Relaxed crystal structures

LiCaPaF8 (I-4), relaxed in r2SCAN:
{"group": "I-4", "cell": {"a": 5.264, "c": 10.869}, "sites": [["Li", "2a", 0, 0, 0], ["Ca", "2c", 0, 0.5, 0.25], ["Pa", "2b", 0, 0, 0.5], ["F", "8g", 0.1681, 0.2044, 0.6541], ["F", "8g", 0.1733, 0.7239, 0.0763]]}

Li4MgF6 (C2), relaxed in r2SCAN:
{"group": "C2", "cell": {"a": 4.977, "b": 8.569, "c": 4.962, "beta": 109.75}, "sites": [["Mg", "2a", 0, 0.1667, 0], ["Li", "2a", 0, 0.5046, 0], ["Li", "2b", 0, 0.9903, 0.5], ["Li", "2b", 0, 0.3415, 0.5], ["Li", "2b", 0, 0.6735, 0.5], ["F", "4c", 0.2618, 0.0139, 0.2555], ["F", "4c", 0.2296, 0.3311, 0.2614], ["F", "4c", 0.2685, 0.6558, 0.2524]]}

Li4ZnF6 (C2), relaxed in r2SCAN:
{"group": "C2", "cell": {"a": 5.004, "b": 8.627, "c": 5, "beta": 109.54}, "sites": [["Zn", "2a", 0, 0.1667, 0], ["Li", "2a", 0, 0.5039, 0], ["Li", "2b", 0, 0.9915, 0.5], ["Li", "2b", 0, 0.3398, 0.5], ["Li", "2b", 0, 0.6736, 0.5], ["F", "4c", 0.2666, 0.0119, 0.2586], ["F", "4c", 0.2336, 0.3338, 0.2661], ["F", "4c", 0.2659, 0.6557, 0.2577]]}

Li4ZnF6 (C2/m), relaxed in r2SCAN:
{"group": "C2/m", "cell": {"a": 5.091, "b": 8.632, "c": 5.022, "beta": 111.34}, "sites": [["Zn", "2b", 0, 0.5, 0], ["Li", "4g", 0, 0.1607, 0], ["Li", "4h", 0, 0.3224, 0.5], ["F", "4i", 0.2607, 0, 0.2344], ["F", "8j", 0.2316, 0.3227, 0.2412]]}

NaLi4F5 (C2/m), relaxed in r2SCAN:
{"group": "C2/m", "cell": {"a": 9.664, "b": 2.899, "c": 7.238, "beta": 119.04}, "sites": [["Na", "2a", 0, 0, 0], ["Li", "4i", 0.1906, 0, 0.7855], ["Li", "4i", 0.6022, 0, 0.4089], ["F", "4i", 0.2074, 0, 0.3146], ["F", "4i", 0.606, 0, 0.8793], ["F", "2c", 0, 0, 0.5]]}

Li3AlF6 (R3), relaxed in r2SCAN:
{"group": "R3", "cell": {"a": 4.888, "c": 13.318}, "sites": [["Al", "3a", 0, 0, 0.336], ["Li", "3a", 0, 0, 0.1308], ["Li", "3a", 0, 0, 0.6404], ["Li", "3a", 0, 0, 0.8477], ["F", "9b", 0.2989, 0.0102, 0.2516], ["F", "9b", 0.0268, 0.704, 0.4084]]}

Li4ZnF6 (R3), relaxed in r2SCAN:
{"group": "R3", "cell": {"a": 4.961, "c": 14.417}, "sites": [["Zn", "3a", 0, 0, 0.333], ["Li", "3a", 0, 0, 0.1333], ["Li", "3a", 0, 0, 0.5114], ["Li", "3a", 0, 0, 0.6803], ["Li", "3a", 0, 0, 0.8639], ["F", "9b", 0.3183, -0.0203, 0.2534], ["F", "9b", 0.0249, 0.6942, 0.4243]]}

Li4ZnF6 (P-31m), relaxed in r2SCAN:
{"group": "P-31m", "cell": {"a": 4.907, "c": 4.779}, "sites": [["Zn", "1a", 0, 0, 0], ["Li", "2c", "1/3", "2/3", 0], ["Li", "2d", "1/3", "2/3", 0.5], ["F", "6k", 0.3482, 0, 0.2361]]}

Li4ZnF6 (R3), relaxed in r2SCAN:
{"group": "R3", "cell": {"a": 4.967, "c": 14.253}, "sites": [["Zn", "3a", 0, 0, 0.157], ["Li", "3a", 0, 0, 0.3426], ["Li", "3a", 0, 0, 0.5129], ["Li", "3a", 0, 0, 0.6845], ["Li", "3a", 0, 0, 0.878], ["F", "9b", 0.3039, -0.0235, 0.2557], ["F", "9b", 0.0242, 0.6922, 0.4302]]}

Li3AlF6 (R-3), relaxed in r2SCAN:
{"group": "R-3", "cell": {"a": 4.925, "c": 13.489}, "sites": [["Li", "3a", 0, 0, 0], ["Li", "6c", 0, 0, 0.2016], ["Al", "3b", 0, 0, 0.5], ["F", "18f", 0.011, 0.3777, 0.2405]]}
